Relaxed surfaces of Al7Ga2 (P4/mmm)

Miller indices refer to the conventional cell with roughly a = 2.8 Å, c = 18.4 Å. A slab's termination, or an adsorbate's site, needn't be the most stable one. Unless it was free, the lattice is the bulk crystal's, which may come from another functional.

A (001) slab (7 Al and 2 Ga atoms), relaxed in r2SCAN:
9
Lattice="2.8364 0 0 0 2.8364 0 0 0 29.7791" pbc="T T F"
Ga 0 0 6.977
Al 1.418 1.418 9.011
Al 0 0 10.976
Al 1.418 1.418 12.925
Al 0 0 14.89
Al 1.418 1.418 16.854
Al 0 0 18.803
Al 1.418 1.418 20.768
Ga 0 0 22.802

A (001) slab (7 Al and 2 Ga atoms), relaxed in RPBE:
9
Lattice="2.8674 0 0 0 2.8674 0 0 0 30.4511" pbc="T T F"
Ga 0 0 7.123
Al 1.434 1.434 9.241
Al 0 0 11.245
Al 1.434 1.434 13.231
Al 0 0 15.226
Al 1.434 1.434 17.22
Al 0 0 19.206
Al 1.434 1.434 21.21
Ga 0 0 23.328

A (001) slab with Cl added as an adsorbate (28 Al, 1 Cl and 8 Ga atoms), relaxed in RPBE with the first 28 atoms held:
37
Lattice="5.7348 0 0 0 5.7348 0 0 0 30.4511" pbc="T T F"
Ga 0 0 5.873
Ga 2.867 0 5.873
Ga 0 2.867 5.873
Ga 2.867 2.867 5.873
Al 1.434 1.434 7.991
Al 4.301 1.434 7.991
Al 1.434 4.301 7.991
Al 4.301 4.301 7.991
Al 0 0 9.995
Al 2.867 0 9.995
Al 0 2.867 9.995
Al 2.867 2.867 9.995
Al 1.434 1.434 11.981
Al 4.301 1.434 11.981
Al 1.434 4.301 11.981
Al 4.301 4.301 11.981
Al 0 0 13.976
Al 2.867 0 13.976
Al 0 2.867 13.976
Al 2.867 2.867 13.976
Al 1.434 1.434 15.97
Al 4.301 1.434 15.97
Al 1.434 4.301 15.97
Al 4.301 4.301 15.97
Al 0 0 17.956
Al 2.867 0 17.956
Al 0 2.867 17.956
Al 2.867 2.867 17.956
Al 1.441 1.439 20.043
Al 4.292 1.438 20.038
Al 1.439 4.29 20.037
Al 4.292 4.29 20.033
Ga 5.721 2.866 22.078
Ga 2.869 5.714 22.077
Ga 0.001 5.733 22.29
Ga 2.861 2.85 22.758
Cl 2.839 2.823 24.998

A (001) slab with Cl added as an adsorbate (28 Al, 1 Cl and 8 Ga atoms), relaxed in RPBE with the first 28 atoms held:
37
Lattice="5.7348 0 0 0 5.7348 0 0 0 30.4511" pbc="T T F"
Ga 0 0 5.873
Ga 2.867 0 5.873
Ga 0 2.867 5.873
Ga 2.867 2.867 5.873
Al 1.434 1.434 7.991
Al 4.301 1.434 7.991
Al 1.434 4.301 7.991
Al 4.301 4.301 7.991
Al 0 0 9.995
Al 2.867 0 9.995
Al 0 2.867 9.995
Al 2.867 2.867 9.995
Al 1.434 1.434 11.981
Al 4.301 1.434 11.981
Al 1.434 4.301 11.981
Al 4.301 4.301 11.981
Al 0 0 13.976
Al 2.867 0 13.976
Al 0 2.867 13.976
Al 2.867 2.867 13.976
Al 1.434 1.434 15.97
Al 4.301 1.434 15.97
Al 1.434 4.301 15.97
Al 4.301 4.301 15.97
Al 0 0 17.956
Al 2.867 0 17.956
Al 0 2.867 17.956
Al 2.867 2.867 17.956
Al 4.301 1.441 19.99
Al 4.301 4.294 19.99
Al 1.434 1.461 20.096
Al 1.434 4.274 20.096
Ga 2.883 0 22.11
Ga 5.719 0 22.11
Ga 2.934 2.867 22.36
Ga 5.669 2.867 22.36
Cl 1.434 2.867 24.421

A (001) slab (28 Al and 8 Ga atoms), relaxed in RPBE with the first 28 atoms held:
36
Lattice="5.7348 0 0 0 5.7348 0 0 0 30.4511" pbc="T T F"
Ga 0 0 5.873
Ga 2.867 0 5.873
Ga 0 2.867 5.873
Ga 2.867 2.867 5.873
Al 1.434 1.434 7.991
Al 4.301 1.434 7.991
Al 1.434 4.301 7.991
Al 4.301 4.301 7.991
Al 0 0 9.995
Al 2.867 0 9.995
Al 0 2.867 9.995
Al 2.867 2.867 9.995
Al 1.434 1.434 11.981
Al 4.301 1.434 11.981
Al 1.434 4.301 11.981
Al 4.301 4.301 11.981
Al 0 0 13.976
Al 2.867 0 13.976
Al 0 2.867 13.976
Al 2.867 2.867 13.976
Al 1.434 1.434 15.97
Al 4.301 1.434 15.97
Al 1.434 4.301 15.97
Al 4.301 4.301 15.97
Al 0 0 17.956
Al 2.867 0 17.956
Al 0 2.867 17.956
Al 2.867 2.867 17.956
Al 1.435 1.434 20.039
Al 4.3 1.434 20.039
Al 1.435 4.299 20.039
Al 4.3 4.299 20.038
Ga 0 0 22.199
Ga 2.866 2.865 22.215
Ga 5.734 2.866 22.175
Ga 2.867 5.733 22.175
